Relaxed surfaces of Hf6In2N (P-3m1)

Miller indices refer to the conventional cell with roughly a = 6.3 Å, c = 5.2 Å. A slab's termination, or an adsorbate's site, needn't be the most stable one. Unless it was free, the lattice is the bulk crystal's, which may come from another functional.

A (10-10) slab (12 Hf, 4 In and 2 N atoms, net moment 3.1 μB), relaxed in r2SCAN:
18
Lattice="5.1322 0 0 0 6.2856 0 0 0 24.0724" pbc="T T F"
In 1.21 0 7.492
Hf 1.155 3.143 7.5
Hf 3.769 1.599 8.387
Hf 3.769 4.686 8.387
N 5.109 3.143 9.294
Hf 1.309 1.59 10.234
Hf 1.309 4.695 10.234
In 3.858 0 11.089
Hf 3.854 3.143 11.147
Hf 1.278 0 12.925
In 1.274 3.143 12.983
Hf 3.824 1.552 13.838
Hf 3.824 4.733 13.838
N 0.023 0 14.778
Hf 1.363 1.543 15.686
Hf 1.363 4.742 15.686
Hf 3.977 0 16.573
In 3.923 3.143 16.58

A (02-21) slab (30 Hf, 10 In and 5 N atoms, net moment 5.4 μB), relaxed in r2SCAN:
45
Lattice="6.2856 0 0 -3.1428 11.6184 0 0 0 25.0435" pbc="T T F"
In 3.142 0.385 7.511
Hf -0.001 0.266 7.601
N 0 4.531 7.632
Hf -1.545 6.079 7.592
Hf 1.546 6.078 7.591
In 3.143 8.729 7.852
Hf 0.001 8.771 7.916
Hf 1.514 2.965 7.957
Hf 4.771 2.965 7.957
In 3.143 4.802 9.92
Hf -1.588 10.68 9.892
Hf 1.588 10.68 9.892
Hf 0 4.843 9.96
N 0 9.055 10.034
In 0 1.73 10.344
Hf 3.143 1.67 10.338
Hf -1.561 7.467 10.308
Hf 1.561 7.467 10.308
Hf 1.57 3.58 12.342
Hf 4.716 3.58 12.343
In 3.143 9.329 12.281
Hf 0 9.378 12.27
N 3.143 1.984 12.522
Hf 1.57 0.388 12.701
Hf 4.715 0.387 12.701
Hf 3.143 6.208 12.773
In 0 6.257 12.763
In 0 2.237 14.699
Hf 3.143 2.298 14.705
Hf -1.581 8.119 14.735
Hf 1.582 8.119 14.736
N 3.143 6.53 15.01
Hf 3.143 10.742 15.084
In 0 10.784 15.124
Hf 1.555 4.906 15.152
Hf 4.731 4.906 15.152
Hf 1.515 1.002 17.087
Hf 4.772 1.003 17.087
Hf 3.142 6.815 17.128
In 0 6.856 17.192
Hf 0.001 3.701 17.443
N 3.143 11.055 17.411
In 3.143 3.583 17.532
Hf -1.597 9.507 17.452
Hf 1.597 9.507 17.452

A (0001) slab (12 Hf, 4 In and 2 N atoms, net moment 5.3 μB), relaxed in r2SCAN:
18
Lattice="6.2856 0 0 -3.1428 5.4435 0 0 0 22.7586" pbc="T T F"
In 0 3.629 7.359
Hf 1.567 0.905 7.548
Hf 4.719 0.905 7.548
Hf 3.143 3.634 7.548
N 0 0 8.805
Hf 0 1.813 10.126
In 3.143 1.814 10.068
Hf -1.572 4.537 10.126
Hf 1.572 4.537 10.126
Hf 1.57 0.907 12.633
Hf 4.715 0.907 12.633
Hf 3.143 3.63 12.633
In 0 3.629 12.69
N 0 0 13.954
Hf 0 1.809 15.211
Hf -1.576 4.539 15.211
Hf 1.576 4.539 15.211
In 3.143 1.814 15.4

A (20-21) slab (60 Hf, 20 In and 10 N atoms, net moment 10.3 μB), relaxed in r2SCAN:
90
Lattice="12.036 0 0 -3.2825 12.135 0 0 0 27.0226" pbc="T T F"
N 8.582 12.091 7.978
Hf 6.72 11.591 8.388
Hf 3.349 2.486 8.524
In 9.372 2.554 8.542
Hf 2.423 5.593 8.523
Hf 1.62 8.523 8.524
In 7.729 8.585 8.537
Hf 0.85 11.677 8.524
Hf 8.435 5.535 8.593
Hf 0.318 1.727 8.842
In 5.416 4.735 8.834
Hf -2.147 10.8 8.843
In 3.74 10.763 8.843
Hf 6.309 1.707 8.907
Hf -0.606 4.813 8.942
Hf -1.389 7.673 8.942
Hf 4.632 7.763 8.9
N 4.379 1.185 9.931
N 2.716 7.245 9.922
Hf 8.464 0.653 10.84
Hf 5.994 9.766 10.832
Hf 2.415 0.651 10.873
In 1.68 3.714 10.901
Hf 7.625 3.704 10.866
Hf 0.786 6.727 10.926
Hf 6.806 6.716 10.858
In 0.04 9.775 10.902
Hf 4.672 2.881 11.338
Hf 10.727 2.909 11.333
Hf 3.84 5.93 11.33
In 9.829 5.915 11.333
Hf 3.03 8.948 11.328
Hf 9.087 8.961 11.331
Hf 2.211 12.004 11.333
In 8.196 11.984 11.298
N 8.756 2.359 12.271
N 7.106 8.445 12.266
Hf 6.816 1.846 13.278
Hf 0.796 1.853 13.312
Hf -0.014 4.86 13.31
In 6.036 4.89 13.305
Hf -0.848 7.926 13.31
Hf 5.174 7.909 13.275
Hf -1.666 10.936 13.313
In 4.404 10.959 13.301
In 3.802 1.029 13.721
Hf 9.872 1.051 13.71
Hf 3.032 4.078 13.747
Hf 9.054 4.061 13.713
In 2.17 7.097 13.717
Hf 8.221 7.127 13.713
Hf 1.391 10.141 13.744
Hf 7.41 10.134 13.71
N 1.1 3.542 14.756
N -0.55 9.629 14.752
In 0.011 0.003 15.725
Hf 5.176 3.039 15.694
Hf 11.155 3.026 15.692
In -1.622 6.072 15.69
Hf 4.367 6.057 15.692
Hf 3.535 9.106 15.685
Hf 9.515 9.078 15.69
Hf 2.713 12.118 15.689
In 8.167 2.212 16.12
Hf 7.421 5.26 16.096
In 6.526 8.273 16.122
Hf 2.212 2.221 16.191
Hf 1.401 5.271 16.165
Hf 0.581 8.283 16.157
Hf -0.258 11.334 16.183
Hf 5.791 11.337 16.15
N 5.491 4.742 17.101
N 3.827 10.802 17.091
Hf 3.575 4.224 18.123
Hf 9.595 4.314 18.081
Hf 8.812 7.174 18.081
Hf 1.898 10.28 18.116
In 4.466 1.224 18.18
Hf 10.354 1.187 18.179
In 2.79 7.252 18.189
Hf 7.889 10.26 18.18
Hf -0.228 6.452 18.43
Hf 7.357 0.31 18.498
In 0.477 3.402 18.486
Hf 6.586 3.464 18.499
Hf 5.783 6.394 18.499
In -1.166 9.433 18.48
Hf 4.857 9.501 18.498
Hf 1.487 0.396 18.634
N 8.378 12.031 19.045
